Relaxed structures from a DFT study of the Si-terminated fluorite NiSi2(111) / 14.3 O atoms per nm² / Si-terminated fluorite NiSi2(111) junction

They can include metastable forms and reference structures, such as a clean host or a free molecule. Learned potentials proposed many of the starting structures, and made any amorphous part.

The stack (Ni42O9Si84), relaxed in r2SCAN under constraints:
135
Lattice="6.5966 0 0 -3.2983 9.5214 0 0 0 42" pbc="T T F"
Si 2.199 0 6.5
Si 5.497 1.904 6.5
Si 2.199 3.809 6.5
Si -1.099 5.713 6.5
Si 2.199 7.617 6.5
Ni 0 0 7.277
Ni 3.298 1.904 7.277
Ni 0 3.809 7.277
Ni 3.298 5.713 7.277
Ni 0 7.617 7.277
Si 4.398 0 8.055
Si 1.099 1.904 8.055
Si 4.398 3.809 8.055
Si 1.099 5.713 8.055
Si -2.199 7.617 8.055
Si 0 0 9.61
Si 3.298 1.904 9.61
Si 0 3.809 9.61
Si 3.298 5.713 9.61
Si 0 7.617 9.61
Ni 4.398 0 10.387
Ni 1.099 1.904 10.387
Ni 4.398 3.809 10.387
Ni 1.099 5.713 10.387
Ni -2.199 7.617 10.387
Si 2.199 0 11.164
Si 5.497 1.904 11.164
Si 2.199 3.809 11.164
Si -1.099 5.713 11.164
Si 2.199 7.617 11.164
Si 4.404 0.006 12.733
Si 1.091 1.9 12.736
Si 4.391 3.806 12.713
Si 1.099 5.708 12.724
Si -2.182 7.621 12.738
Ni 2.214 0.011 13.499
Ni 5.477 1.925 13.49
Ni 2.194 3.799 13.469
Ni -1.094 5.692 13.467
Ni 2.21 7.611 13.456
Si -0.004 0.011 14.234
Si 0.009 7.607 14.235
Si -0.001 3.8 14.33
Si 3.309 5.714 14.259
Si 3.3 1.904 14.352
Si 2.229 3.815 15.769
Si 2.213 0.035 15.943
Si 5.49 1.928 15.932
Si -1.088 5.696 15.863
Si 2.213 7.646 15.866
Ni 6.569 0.035 16.445
Ni 3.325 5.741 16.501
Ni 0.02 7.592 16.458
Ni 0.049 3.801 16.617
Ni 3.284 1.931 16.657
Si 1.07 5.761 17.274
Si -2.159 7.738 17.288
Si 4.463 3.821 17.384
Si 1.033 1.832 17.532
Si 1.114 9.435 17.454
Ni 2.287 4.022 18.107
O -1.892 8.27 18.834
O 0.823 1.643 19.16
O 2.268 7.05 19.417
Si 2.961 5.527 19.573
O -2.006 5.877 19.648
Si 1.351 8.382 19.613
Si 1.527 2.906 19.987
Si -1.672 7.407 20.201
O 0.025 7.703 20.502
O 1.954 9.466 20.657
O 0.311 3.545 20.912
O 2.653 2.193 20.968
O 2.6 5.095 21.113
Si 2.729 9.471 22.136
Ni -2.438 7.718 22.214
Si -0.179 7.664 22.443
Si -0.124 3.739 22.495
Si 3.033 1.936 22.553
Si 3.054 5.718 22.568
Ni 5.297 1.866 23.34
Ni -1.287 5.71 23.347
Ni 2.046 0.009 23.441
Ni 1.947 7.609 23.407
Ni 1.998 3.806 23.609
Si 0.88 1.881 24.021
Si 4.216 3.797 23.968
Si 0.881 5.702 24.033
Si 4.206 0.01 24.067
Si -2.395 7.654 24.36
Si 5.28 1.902 25.612
Si -1.315 5.717 25.634
Si 1.99 0.024 25.688
Si 1.963 7.633 25.675
Si 1.975 3.816 25.785
Ni 4.179 0.015 26.502
Ni 0.873 1.908 26.495
Ni 4.197 3.821 26.471
Ni 0.865 5.734 26.495
Ni -2.43 7.626 26.574
Si 3.088 1.923 27.226
Si -0.222 3.815 27.232
Si 3.071 5.708 27.24
Si 6.363 0.026 27.251
Si -0.216 7.636 27.253
Si 4.172 0.014 28.81
Si 0.874 1.918 28.81
Si 4.172 3.822 28.81
Si 0.874 5.727 28.81
Si -2.424 7.631 28.81
Ni 6.371 0.014 29.588
Ni 3.073 1.918 29.588
Ni -0.225 3.822 29.588
Ni 3.073 5.727 29.588
Ni -0.225 7.631 29.588
Si 1.974 0.014 30.365
Si 5.272 1.918 30.365
Si 1.974 3.822 30.365
Si -1.325 5.727 30.365
Si 1.974 7.631 30.365
Si 6.371 0.014 31.92
Si 3.073 1.918 31.92
Si -0.225 3.822 31.92
Si 3.073 5.727 31.92
Si -0.225 7.631 31.92
Ni 1.974 0.014 32.698
Ni 5.272 1.918 32.698
Ni 1.974 3.822 32.698
Ni -1.325 5.727 32.698
Ni 1.974 7.631 32.698
Si 4.172 0.014 33.475
Si 0.874 1.918 33.475
Si 4.172 3.822 33.475
Si 0.874 5.727 33.475
Si -2.424 7.631 33.475

The stack (Ni42O9Si84), relaxed in r2SCAN under constraints:
135
Lattice="6.5966 0 0 -3.2983 9.5214 0 0 0 42" pbc="T T F"
Si 2.199 0 6.5
Si 5.497 1.904 6.5
Si 2.199 3.809 6.5
Si -1.099 5.713 6.5
Si 2.199 7.617 6.5
Ni 0 0 7.277
Ni 3.298 1.904 7.277
Ni 0 3.809 7.277
Ni 3.298 5.713 7.277
Ni 0 7.617 7.277
Si 4.398 0 8.055
Si 1.099 1.904 8.055
Si 4.398 3.809 8.055
Si 1.099 5.713 8.055
Si -2.199 7.617 8.055
Si 0 0 9.61
Si 3.298 1.904 9.61
Si 0 3.809 9.61
Si 3.298 5.713 9.61
Si 0 7.617 9.61
Ni 4.398 0 10.387
Ni 1.099 1.904 10.387
Ni 4.398 3.809 10.387
Ni 1.099 5.713 10.387
Ni -2.199 7.617 10.387
Si 2.199 0 11.164
Si 5.497 1.904 11.164
Si 2.199 3.809 11.164
Si -1.099 5.713 11.164
Si 2.199 7.617 11.164
Si 4.395 0.002 12.73
Si 1.101 1.904 12.725
Si 4.399 3.805 12.723
Si 1.106 5.716 12.731
Si -2.191 7.615 12.726
Ni 2.191 0 13.487
Ni 5.493 1.905 13.467
Ni 2.203 3.809 13.472
Ni -1.089 5.699 13.482
Ni 2.209 7.626 13.48
Si -0.005 0.021 14.32
Si 3.308 1.908 14.303
Si 0.017 3.789 14.32
Si 3.304 5.706 14.288
Si 0 7.626 14.275
Si 2.197 3.8 15.833
Si 2.14 0.062 15.895
Si 5.528 1.937 15.872
Si -1.058 5.69 15.872
Si 2.201 7.614 15.858
Ni 3.315 1.945 16.538
Ni 3.338 5.742 16.523
Ni 0.027 7.609 16.515
Ni 6.519 0.021 16.612
Ni 0.037 3.835 16.583
Si 4.331 0.062 17.224
Si -2.159 7.681 17.239
Si 1.125 5.699 17.349
Si 4.502 3.779 17.356
Ni 2.468 3.974 18.214
Si 0.131 0.175 18.904
O -2.164 8.279 18.925
O -1.717 5.891 19.454
O 0.982 1.349 19.595
O 0.165 7.745 19.612
Si 3.354 5.278 19.741
Si 1.888 2.667 20.033
O 2.44 6.625 19.966
O 2.288 9.242 20.015
Si -1.324 7.338 20.141
Si 1.539 7.855 20.472
O 3.087 1.983 20.998
O 0.878 3.518 21.056
O 3.539 4.737 21.285
Ni -1.646 7.57 22.278
Si 3.672 1.845 22.546
Si 0.592 3.668 22.664
Si 3.883 5.564 22.667
Si 0.652 7.6 22.658
Si -2.754 9.464 22.728
Ni -0.609 1.781 23.448
Ni -0.504 5.63 23.51
Ni 2.821 7.505 23.611
Ni -0.527 9.427 23.596
Ni 2.728 3.687 23.718
Si 4.95 3.71 24.12
Si 1.616 1.792 24.184
Si 1.674 5.621 24.157
Si 1.661 9.403 24.221
Si -1.59 7.528 24.478
Si -0.564 1.797 25.738
Si -0.531 5.597 25.786
Si 2.76 7.515 25.85
Si -0.528 9.425 25.849
Si 2.762 3.702 25.903
Ni 1.637 1.789 26.617
Ni 4.978 3.706 26.613
Ni 1.646 5.622 26.626
Ni 1.66 9.418 26.634
Ni -1.639 7.508 26.707
Si 3.858 1.809 27.365
Si 0.557 3.7 27.373
Si 3.852 5.593 27.376
Si 0.567 7.518 27.395
Si -2.752 9.428 27.393
Si 1.651 1.802 28.948
Si 4.949 3.707 28.948
Si 1.651 5.611 28.948
Si -1.647 7.515 28.948
Si 1.651 9.419 28.948
Ni 3.85 1.802 29.725
Ni 0.551 3.707 29.725
Ni 3.85 5.611 29.725
Ni 0.551 7.515 29.725
Ni -2.747 9.419 29.725
Si -0.548 1.802 30.503
Si 2.75 3.707 30.503
Si -0.548 5.611 30.503
Si 2.75 7.515 30.503
Si -0.548 9.419 30.503
Si 3.85 1.802 32.057
Si 0.551 3.707 32.057
Si 3.85 5.611 32.057
Si 0.551 7.515 32.057
Si -2.747 9.419 32.057
Ni -0.548 1.802 32.835
Ni 2.75 3.707 32.835
Ni -0.548 5.611 32.835
Ni 2.75 7.515 32.835
Ni -0.548 9.419 32.835
Si 1.651 1.802 33.612
Si 4.949 3.707 33.612
Si 1.651 5.611 33.612
Si -1.647 7.515 33.612
Si 1.651 9.419 33.612

The stack (Ni43O9Si86), relaxed in r2SCAN under constraints:
138
Lattice="6.5966 0 0 -3.2983 9.5214 0 0 0 42" pbc="T T F"
Si 2.199 0 6.5
Si 5.497 1.904 6.5
Si 2.199 3.809 6.5
Si -1.099 5.713 6.5
Si 2.199 7.617 6.5
Ni 0 0 7.277
Ni 3.298 1.904 7.277
Ni 0 3.809 7.277
Ni 3.298 5.713 7.277
Ni 0 7.617 7.277
Si 4.398 0 8.055
Si 1.099 1.904 8.055
Si 4.398 3.809 8.055
Si 1.099 5.713 8.055
Si -2.199 7.617 8.055
Si 0 0 9.61
Si 3.298 1.904 9.61
Si 0 3.809 9.61
Si 3.298 5.713 9.61
Si 0 7.617 9.61
Ni 4.398 0 10.387
Ni 1.099 1.904 10.387
Ni 4.398 3.809 10.387
Ni 1.099 5.713 10.387
Ni -2.199 7.617 10.387
Si 2.199 0 11.164
Si 5.497 1.904 11.164
Si 2.199 3.809 11.164
Si -1.099 5.713 11.164
Si 2.199 7.617 11.164
Si 1.096 1.911 12.7
Si 4.409 3.811 12.725
Si 1.116 5.718 12.74
Si -2.196 7.614 12.728
Si 1.094 9.511 12.714
Ni 2.181 0.021 13.465
Ni 5.503 1.879 13.465
Ni 2.211 3.79 13.491
Ni -1.083 5.713 13.493
Ni 2.205 7.633 13.518
Si 3.321 1.905 14.336
Si 0.002 3.796 14.274
Si 3.309 5.719 14.269
Si 0 7.632 14.306
Si 3.296 9.506 14.379
Si 2.218 0.043 15.734
Si 5.517 1.871 15.753
Si 2.216 3.826 15.855
Si -1.122 5.73 15.9
Si 2.175 7.651 15.961
Ni -0.015 3.801 16.539
Ni 3.273 5.718 16.513
Ni 3.373 1.967 16.639
Ni -0.051 7.648 16.573
Ni 3.267 9.5 16.726
Si 1.184 2.022 17.275
Si 1.102 5.721 17.267
Si 4.406 3.9 17.455
Si -2.193 7.538 17.529
Ni 2.151 0.1 17.947
Si 1.126 9.229 17.906
Ni 5.602 1.838 18.079
O -2.318 7.038 19.105
O 4.592 4.425 19.238
O 1.013 8.335 19.339
Si 0.463 0.627 19.365
Si -0.942 3.169 19.832
O 0.351 4.14 20.018
Si 4.051 5.795 20.063
O 2.504 5.473 20.337
O 2.559 2.809 20.406
O 3.047 9.187 20.486
Si 2.357 1.198 20.752
Si 1.491 8.816 20.827
Si 1.723 4.141 20.858
O 5.156 2.843 21.326
O -1.718 5.972 21.419
Ni 3.643 0.392 22.384
Si 1.381 0.455 22.948
Si 4.839 2.353 22.868
Si 1.471 7.886 22.975
Si -1.797 6.078 23.073
Si 1.468 4.187 23.159
Ni 5.826 0.391 23.805
Ni 2.61 2.259 23.883
Ni 2.588 6.093 23.906
Ni -0.742 8.029 23.868
Ni -0.704 4.196 23.978
Si 0.379 2.269 24.489
Si 3.693 4.17 24.469
Si 0.37 6.12 24.495
Si 3.653 8.026 24.46
Si 3.66 0.362 24.676
Si 5.876 0.4 26.078
Si 2.594 2.296 26.128
Si 2.584 6.125 26.141
Si -0.723 8.03 26.121
Si -0.718 4.203 26.184
Ni 0.393 2.284 26.908
Ni 3.666 4.209 26.917
Ni 0.38 6.132 26.915
Ni 3.681 8.035 26.904
Ni 3.694 0.398 26.966
Si 1.486 0.399 27.675
Si 4.788 2.311 27.665
Si 1.475 4.211 27.657
Si -1.826 6.118 27.652
Si 1.495 8.016 27.669
Si 3.686 0.406 29.229
Si 0.387 2.31 29.229
Si 3.686 4.214 29.229
Si 0.387 6.119 29.229
Si 3.686 8.023 29.229
Ni 1.487 0.406 30.007
Ni 4.785 2.31 30.007
Ni 1.487 4.214 30.007
Ni -1.812 6.119 30.007
Ni 1.487 8.023 30.007
Si 5.884 0.406 30.784
Si 2.586 2.31 30.784
Si -0.712 4.214 30.784
Si 2.586 6.119 30.784
Si -0.712 8.023 30.784
Si 1.487 0.406 32.339
Si 4.785 2.31 32.339
Si 1.487 4.214 32.339
Si -1.812 6.119 32.339
Si 1.487 8.023 32.339
Ni 5.884 0.406 33.117
Ni 2.586 2.31 33.117
Ni -0.712 4.214 33.117
Ni 2.586 6.119 33.117
Ni -0.712 8.023 33.117
Si 3.686 0.406 33.894
Si 0.387 2.31 33.894
Si 3.686 4.214 33.894
Si 0.387 6.119 33.894
Si 3.686 8.023 33.894

The stack (Ni43O9Si86), relaxed in r2SCAN under constraints:
138
Lattice="6.5966 0 0 -3.2983 9.5214 0 0 0 42" pbc="T T F"
Si 2.199 0 6.5
Si 5.497 1.904 6.5
Si 2.199 3.809 6.5
Si -1.099 5.713 6.5
Si 2.199 7.617 6.5
Ni 0 0 7.277
Ni 3.298 1.904 7.277
Ni 0 3.809 7.277
Ni 3.298 5.713 7.277
Ni 0 7.617 7.277
Si 4.398 0 8.055
Si 1.099 1.904 8.055
Si 4.398 3.809 8.055
Si 1.099 5.713 8.055
Si -2.199 7.617 8.055
Si 0 0 9.61
Si 3.298 1.904 9.61
Si 0 3.809 9.61
Si 3.298 5.713 9.61
Si 0 7.617 9.61
Ni 4.398 0 10.387
Ni 1.099 1.904 10.387
Ni 4.398 3.809 10.387
Ni 1.099 5.713 10.387
Ni -2.199 7.617 10.387
Si 2.199 0 11.164
Si 5.497 1.904 11.164
Si 2.199 3.809 11.164
Si -1.099 5.713 11.164
Si 2.199 7.617 11.164
Si 4.396 0.002 12.722
Si 1.096 1.922 12.725
Si 4.421 3.814 12.729
Si 1.124 5.708 12.739
Si -2.202 7.616 12.718
Ni 2.176 0.015 13.445
Ni 5.493 1.891 13.503
Ni 2.239 3.802 13.473
Ni -1.079 5.733 13.477
Ni 2.208 7.622 13.499
Si 0.029 3.812 14.233
Si 6.595 0.001 14.318
Si 3.298 1.896 14.323
Si 3.318 5.707 14.302
Si 0 7.648 14.251
Si 2.186 0.036 15.753
Si 5.49 1.898 15.893
Si 2.252 3.765 15.927
Si -1.06 5.719 15.874
Si 2.186 7.628 15.886
Ni 0.053 3.809 16.448
Ni -0.018 7.694 16.481
Ni 3.276 1.852 16.617
Ni 3.339 5.684 16.561
Ni -3.275 9.496 16.603
Si 1.13 5.716 17.25
Si -2.243 7.546 17.305
Si 4.484 3.778 17.378
Si 1.005 1.917 17.472
Si 4.537 0.171 17.686
Ni -1.035 9.301 18.16
O 0.882 6.307 18.753
O 4.817 3.562 18.96
Ni -0.167 0.705 19.081
Si -0.223 7.409 19.284
Si -0.643 2.785 19.862
O -1.386 6.459 19.917
O 0.567 3.904 20.085
Si 1.704 0.835 20.274
O 2.507 2.28 20.434
O 3.038 4.967 20.47
O 0.64 8.126 20.472
Si 2.128 8.851 20.636
Si 1.989 3.784 20.86
O 3.141 7.578 20.939
Si 3.999 6.193 20.964
O 5.263 2.727 21.35
Ni 4.035 0.091 22.538
Si 1.715 0.208 22.807
Si 5.037 2.15 22.857
Si -1.65 5.884 23.12
Si 1.715 3.962 23.176
Si 1.71 7.732 23.268
Ni 6.165 0.184 23.823
Ni 2.884 2.016 23.891
Ni -0.502 7.809 23.914
Ni -0.495 3.992 23.966
Ni 2.765 5.881 24.013
Si 0.646 2.07 24.47
Si 3.912 3.958 24.522
Si -2.674 7.796 24.549
Si 0.569 5.881 24.595
Si 3.926 0.163 24.759
Si 6.113 0.197 26.113
Si 2.819 2.067 26.15
Si -0.507 3.988 26.198
Si 2.783 5.902 26.235
Si -0.505 7.814 26.179
Ni 0.617 2.083 26.929
Ni 3.925 0.174 27.027
Ni 3.886 3.985 26.959
Ni 0.575 5.906 26.99
Ni -2.7 7.82 26.953
Si 1.707 0.19 27.726
Si 5.014 2.093 27.715
Si 1.689 3.991 27.711
Si -1.617 5.894 27.717
Si 1.71 7.792 27.735
Si 3.902 0.183 29.285
Si 0.604 2.087 29.285
Si 3.902 3.992 29.285
Si 0.604 5.896 29.285
Si -2.694 7.8 29.285
Ni 1.703 0.183 30.062
Ni 5.002 2.087 30.062
Ni 1.703 3.992 30.062
Ni -1.595 5.896 30.062
Ni 1.703 7.8 30.062
Si 6.101 0.183 30.84
Si 2.803 2.087 30.84
Si -0.495 3.992 30.84
Si 2.803 5.896 30.84
Si -0.495 7.8 30.84
Si 1.703 0.183 32.395
Si 5.002 2.087 32.395
Si 1.703 3.992 32.395
Si -1.595 5.896 32.395
Si 1.703 7.8 32.395
Ni 6.101 0.183 33.172
Ni 2.803 2.087 33.172
Ni -0.495 3.992 33.172
Ni 2.803 5.896 33.172
Ni -0.495 7.8 33.172
Si 3.902 0.183 33.949
Si 0.604 2.087 33.949
Si 3.902 3.992 33.949
Si 0.604 5.896 33.949
Si -2.694 7.8 33.949

The stack (Ni42O9Si84), relaxed in r2SCAN under constraints:
135
Lattice="6.5966 0 0 -3.2983 9.5214 0 0 0 42" pbc="T T F"
Si 2.199 0 6.5
Si 5.497 1.904 6.5
Si 2.199 3.809 6.5
Si -1.099 5.713 6.5
Si 2.199 7.617 6.5
Ni 0 0 7.277
Ni 3.298 1.904 7.277
Ni 0 3.809 7.277
Ni 3.298 5.713 7.277
Ni 0 7.617 7.277
Si 4.398 0 8.055
Si 1.099 1.904 8.055
Si 4.398 3.809 8.055
Si 1.099 5.713 8.055
Si -2.199 7.617 8.055
Si 0 0 9.61
Si 3.298 1.904 9.61
Si 0 3.809 9.61
Si 3.298 5.713 9.61
Si 0 7.617 9.61
Ni 4.398 0 10.387
Ni 1.099 1.904 10.387
Ni 4.398 3.809 10.387
Ni 1.099 5.713 10.387
Ni -2.199 7.617 10.387
Si 2.199 0 11.164
Si 5.497 1.904 11.164
Si 2.199 3.809 11.164
Si -1.099 5.713 11.164
Si 2.199 7.617 11.164
Si 1.094 1.894 12.736
Si 4.396 3.819 12.717
Si 1.089 5.715 12.726
Si -2.188 7.614 12.737
Si 1.109 9.513 12.73
Ni 5.473 1.922 13.475
Ni 2.197 3.808 13.453
Ni -1.1 5.712 13.501
Ni 2.201 7.595 13.476
Ni -1.075 9.513 13.47
Si 0.006 0.004 14.198
Si 3.293 1.891 14.327
Si -0.012 3.806 14.3
Si 3.306 5.716 14.311
Si 0.014 7.615 14.327
Si 2.192 3.804 15.716
Si 5.472 1.905 15.906
Si -1.077 5.712 15.928
Si 2.223 7.622 15.905
Si -1.068 9.512 15.911
Ni 0.016 0.028 16.385
Ni 3.276 1.879 16.617
Ni -0.016 3.79 16.569
Ni 3.31 5.712 16.589
Ni 0.042 7.61 16.598
Si -2.178 7.727 17.348
Si 4.397 3.79 17.358
Si 1.105 5.754 17.407
Si 1.215 9.496 17.447
Si 1.006 1.79 17.523
Ni 2.123 3.778 17.958
O -2.224 8.33 18.889
O 1.62 9.494 19.049
O 0.441 1.56 19.304
Si 0.987 3.161 19.785
O -0.406 3.979 20.041
Si 5.952 0.48 20.203
O -1.428 6.371 20.152
Si -1.842 7.926 20.426
O 3.602 4.441 20.885
Si -1.435 4.922 20.857
O -0.483 8.679 21.001
O 5.161 1.62 21.101
O 1.698 2.836 21.236
Ni 3.392 8.752 22.027
Si 2.748 3.754 22.138
Si -0.848 8.896 22.627
Si 5.504 1.315 22.706
Si 2.313 6.935 22.774
Si -0.898 5.064 23.046
Ni 1.134 1.123 23.527
Ni 1.34 5.067 23.586
Ni -2.036 7.044 23.648
Ni 1.285 8.888 23.634
Ni 4.439 3.182 23.681
Si 3.368 1.262 24.171
Si 0.153 3.119 24.197
Si 0.182 7.002 24.263
Si 3.477 5.145 24.358
Si 3.419 8.842 24.419
Si 1.263 1.275 25.794
Si 4.556 3.164 25.901
Si 1.286 5.072 25.857
Si -2.028 7.012 25.902
Si 1.254 8.907 25.87
Ni 0.176 3.172 26.646
Ni 3.442 1.267 26.665
Ni 3.488 5.108 26.7
Ni 0.171 6.987 26.658
Ni 3.458 8.908 26.716
Si 5.648 1.29 27.413
Si 2.367 3.185 27.409
Si -0.913 5.075 27.419
Si 2.357 6.991 27.426
Si -0.934 8.895 27.43
Si 3.46 1.272 28.985
Si 0.162 3.176 28.985
Si 3.46 5.08 28.985
Si 0.162 6.984 28.985
Si 3.46 8.889 28.985
Ni 5.659 1.272 29.762
Ni 2.361 3.176 29.762
Ni -0.938 5.08 29.762
Ni 2.361 6.984 29.762
Ni -0.938 8.889 29.762
Si 1.261 1.272 30.54
Si 4.559 3.176 30.54
Si 1.261 5.08 30.54
Si -2.037 6.984 30.54
Si 1.261 8.889 30.54
Si 5.659 1.272 32.094
Si 2.361 3.176 32.094
Si -0.938 5.08 32.094
Si 2.361 6.984 32.094
Si -0.938 8.889 32.094
Ni 1.261 1.272 32.872
Ni 4.559 3.176 32.872
Ni 1.261 5.08 32.872
Ni -2.037 6.984 32.872
Ni 1.261 8.889 32.872
Si 3.46 1.272 33.649
Si 0.162 3.176 33.649
Si 3.46 5.08 33.649
Si 0.162 6.984 33.649
Si 3.46 8.889 33.649

The stack (Ni42O9Si84), relaxed in r2SCAN under constraints:
135
Lattice="6.5966 0 0 -3.2983 9.5214 0 0 0 42" pbc="T T F"
Si 2.199 0 6.5
Si 5.497 1.904 6.5
Si 2.199 3.809 6.5
Si -1.099 5.713 6.5
Si 2.199 7.617 6.5
Ni 0 0 7.277
Ni 3.298 1.904 7.277
Ni 0 3.809 7.277
Ni 3.298 5.713 7.277
Ni 0 7.617 7.277
Si 4.398 0 8.055
Si 1.099 1.904 8.055
Si 4.398 3.809 8.055
Si 1.099 5.713 8.055
Si -2.199 7.617 8.055
Si 0 0 9.61
Si 3.298 1.904 9.61
Si 0 3.809 9.61
Si 3.298 5.713 9.61
Si 0 7.617 9.61
Ni 4.398 0 10.387
Ni 1.099 1.904 10.387
Ni 4.398 3.809 10.387
Ni 1.099 5.713 10.387
Ni -2.199 7.617 10.387
Si 2.199 0 11.164
Si 5.497 1.904 11.164
Si 2.199 3.809 11.164
Si -1.099 5.713 11.164
Si 2.199 7.617 11.164
Si 1.102 1.895 12.731
Si 4.405 3.807 12.716
Si 1.095 5.714 12.724
Si -2.174 7.62 12.746
Si 1.117 9.517 12.746
Ni 2.199 3.805 13.406
Ni 2.234 0.012 13.505
Ni 5.502 1.924 13.501
Ni -1.098 5.697 13.462
Ni 2.217 7.595 13.482
Si 0.009 0 14.186
Si 3.314 1.923 14.315
Si 0.01 3.828 14.312
Si 3.329 5.688 14.293
Si 0.005 7.584 14.268
Si 2.203 3.799 15.662
Si -1.078 5.663 15.946
Si 2.174 7.575 15.902
Si -1.076 9.519 15.948
Si 5.493 1.934 15.962
Ni 3.266 9.5 16.379
Ni 3.326 5.67 16.54
Ni -0.016 7.559 16.5
Ni 3.311 1.924 16.593
Ni 0.035 3.79 16.565
Si -2.236 7.613 17.255
Si 1.07 1.84 17.351
Si 1.099 9.494 17.351
Si 4.514 3.823 17.674
Si 1.366 6.031 17.835
Ni 2.246 3.884 17.853
O 0.761 1.447 18.93
O -2.534 7.814 18.851
O 1.502 6.965 19.215
Si 1.007 8.512 19.531
Si 1.51 2.743 19.662
Si -1.135 4.261 19.836
O -1.116 5.883 19.86
O 0.354 3.737 20.238
Si -1.746 7.356 20.204
O -0.468 8.398 20.217
O 1.871 9.34 20.648
O 2.261 2.045 20.936
O 4.667 3.743 21.168
Ni 3.421 7.329 22.059
Si 2.087 9.339 22.303
Si 2.194 1.759 22.548
Si 2.168 5.462 22.638
Si 5.307 3.567 22.687
Si -1.108 7.394 22.831
Ni 1.111 7.414 23.39
Ni -2.255 9.331 23.414
Ni 4.346 1.639 23.497
Ni 1.027 3.615 23.451
Ni 4.356 5.516 23.638
Si -0.053 1.689 24.031
Si 3.224 3.575 24.137
Si -0.013 5.5 24.133
Si -0.04 9.31 24.085
Si 3.251 7.437 24.322
Si 4.337 1.673 25.728
Si 1.019 3.584 25.708
Si 1.028 7.415 25.691
Si -2.273 9.333 25.693
Si 4.326 5.503 25.838
Ni -0.06 1.691 26.543
Ni 3.225 3.583 26.539
Ni -0.053 5.511 26.54
Ni -0.084 9.291 26.528
Ni 3.213 7.418 26.593
Si 2.13 1.682 27.285
Si -1.16 3.587 27.277
Si 2.124 5.486 27.302
Si -1.168 7.407 27.303
Si 2.115 9.329 27.29
Si -0.077 1.685 28.858
Si 3.221 3.589 28.858
Si -0.077 5.493 28.858
Si 3.221 7.397 28.858
Si -0.077 9.302 28.858
Ni 2.122 1.685 29.635
Ni -1.177 3.589 29.635
Ni 2.122 5.493 29.635
Ni -1.177 7.397 29.635
Ni 2.122 9.302 29.635
Si 4.32 1.685 30.412
Si 1.022 3.589 30.412
Si 4.32 5.493 30.412
Si 1.022 7.397 30.412
Si -2.276 9.302 30.412
Si 2.122 1.685 31.967
Si -1.177 3.589 31.967
Si 2.122 5.493 31.967
Si -1.177 7.397 31.967
Si 2.122 9.302 31.967
Ni 4.32 1.685 32.745
Ni 1.022 3.589 32.745
Ni 4.32 5.493 32.745
Ni 1.022 7.397 32.745
Ni -2.276 9.302 32.745
Si -0.077 1.685 33.522
Si 3.221 3.589 33.522
Si -0.077 5.493 33.522
Si 3.221 7.397 33.522
Si -0.077 9.302 33.522

The stack (Ni40O9Si80), relaxed in r2SCAN under constraints:
129
Lattice="6.5966 0 0 -3.2983 9.5214 0 0 0 42" pbc="T T F"
Si 2.199 0 6.5
Si 5.497 1.904 6.5
Si 2.199 3.809 6.5
Si -1.099 5.713 6.5
Si 2.199 7.617 6.5
Ni 0 0 7.277
Ni 3.298 1.904 7.277
Ni 0 3.809 7.277
Ni 3.298 5.713 7.277
Ni 0 7.617 7.277
Si 4.398 0 8.055
Si 1.099 1.904 8.055
Si 4.398 3.809 8.055
Si 1.099 5.713 8.055
Si -2.199 7.617 8.055
Si 0 0 9.61
Si 3.298 1.904 9.61
Si 0 3.809 9.61
Si 3.298 5.713 9.61
Si 0 7.617 9.61
Ni 4.398 0 10.387
Ni 1.099 1.904 10.387
Ni 4.398 3.809 10.387
Ni 1.099 5.713 10.387
Ni -2.199 7.617 10.387
Si 2.199 0 11.164
Si 5.497 1.904 11.164
Si 2.199 3.809 11.164
Si -1.099 5.713 11.164
Si 2.199 7.617 11.164
Si 4.414 0.005 12.741
Si 1.101 1.913 12.725
Si 4.411 3.812 12.721
Si 1.1 5.716 12.716
Si -2.192 7.62 12.74
Ni 2.213 0.022 13.469
Ni 5.523 1.925 13.503
Ni 2.198 3.821 13.461
Ni -1.089 5.702 13.468
Ni 2.198 7.607 13.475
Si 3.323 1.933 14.254
Si 3.308 5.709 14.333
Si -0.007 7.601 14.313
Si 3.292 9.513 14.317
Si 0.025 3.83 14.387
Si 2.259 3.764 15.806
Si -1.104 9.503 15.823
Si 5.51 1.9 15.934
Si -1.134 5.658 15.868
Si 2.127 7.601 15.882
Ni 3.337 1.831 16.461
Ni 3.188 5.681 16.554
Ni -0.107 7.63 16.559
Ni 3.299 9.425 16.569
Ni 0.123 3.812 16.694
Si 1.121 1.788 17.22
Si 0.963 5.882 17.531
Si 1.115 9.406 17.492
Si -2.019 7.954 17.853
O 3.848 6.477 18.265
O 2.083 1.797 18.574
Si -0.446 3.602 18.835
O 3.021 4.195 19.012
O 5.284 2.25 19.075
O 1.144 6.25 19.146
O 1.045 9.483 19.157
O -1.781 8.538 19.369
O -1.186 4.862 19.578
Si 3.886 5.458 19.605
Si 2.342 2.907 19.78
O 0.765 3.43 19.974
Si 4.781 1.174 20.234
Si 1.209 6.347 20.8
Si -2.168 8.302 20.938
Ni 3.341 2.355 21.646
Ni 3.398 6.343 21.585
Ni -0.048 0.6 21.708
Ni 0.167 4.417 21.663
Ni 0.038 8.162 21.729
Si 2.203 0.567 22.349
Si 2.411 4.381 22.326
Si -1.021 6.268 22.296
Si 2.244 8.225 22.27
Si 5.544 2.539 22.417
Si 0.072 0.665 23.924
Si 3.399 2.504 23.888
Si 0.092 4.407 23.866
Si 3.372 6.331 23.851
Si 0.068 8.268 23.932
Ni 2.29 4.432 24.712
Ni -1.014 6.338 24.687
Ni 2.277 8.246 24.71
Ni 2.271 0.626 24.752
Ni 5.577 2.548 24.788
Si 4.476 0.628 25.475
Si 1.186 2.538 25.476
Si 4.48 4.45 25.476
Si 1.185 6.338 25.458
Si -2.127 8.234 25.462
Si 2.276 0.629 27.036
Si 5.575 2.534 27.036
Si 2.276 4.438 27.036
Si -1.022 6.342 27.036
Si 2.276 8.247 27.036
Ni 4.475 0.629 27.813
Ni 1.177 2.534 27.813
Ni 4.475 4.438 27.813
Ni 1.177 6.342 27.813
Ni -2.121 8.247 27.813
Si 0.077 0.629 28.591
Si 3.376 2.534 28.591
Si 0.077 4.438 28.591
Si 3.376 6.342 28.591
Si 0.077 8.247 28.591
Si 4.475 0.629 30.146
Si 1.177 2.534 30.146
Si 4.475 4.438 30.146
Si 1.177 6.342 30.146
Si -2.121 8.247 30.146
Ni 0.077 0.629 30.923
Ni 3.376 2.534 30.923
Ni 0.077 4.438 30.923
Ni 3.376 6.342 30.923
Ni 0.077 8.247 30.923
Si 2.276 0.629 31.7
Si 5.575 2.534 31.7
Si 2.276 4.438 31.7
Si -1.022 6.342 31.7
Si 2.276 8.247 31.7
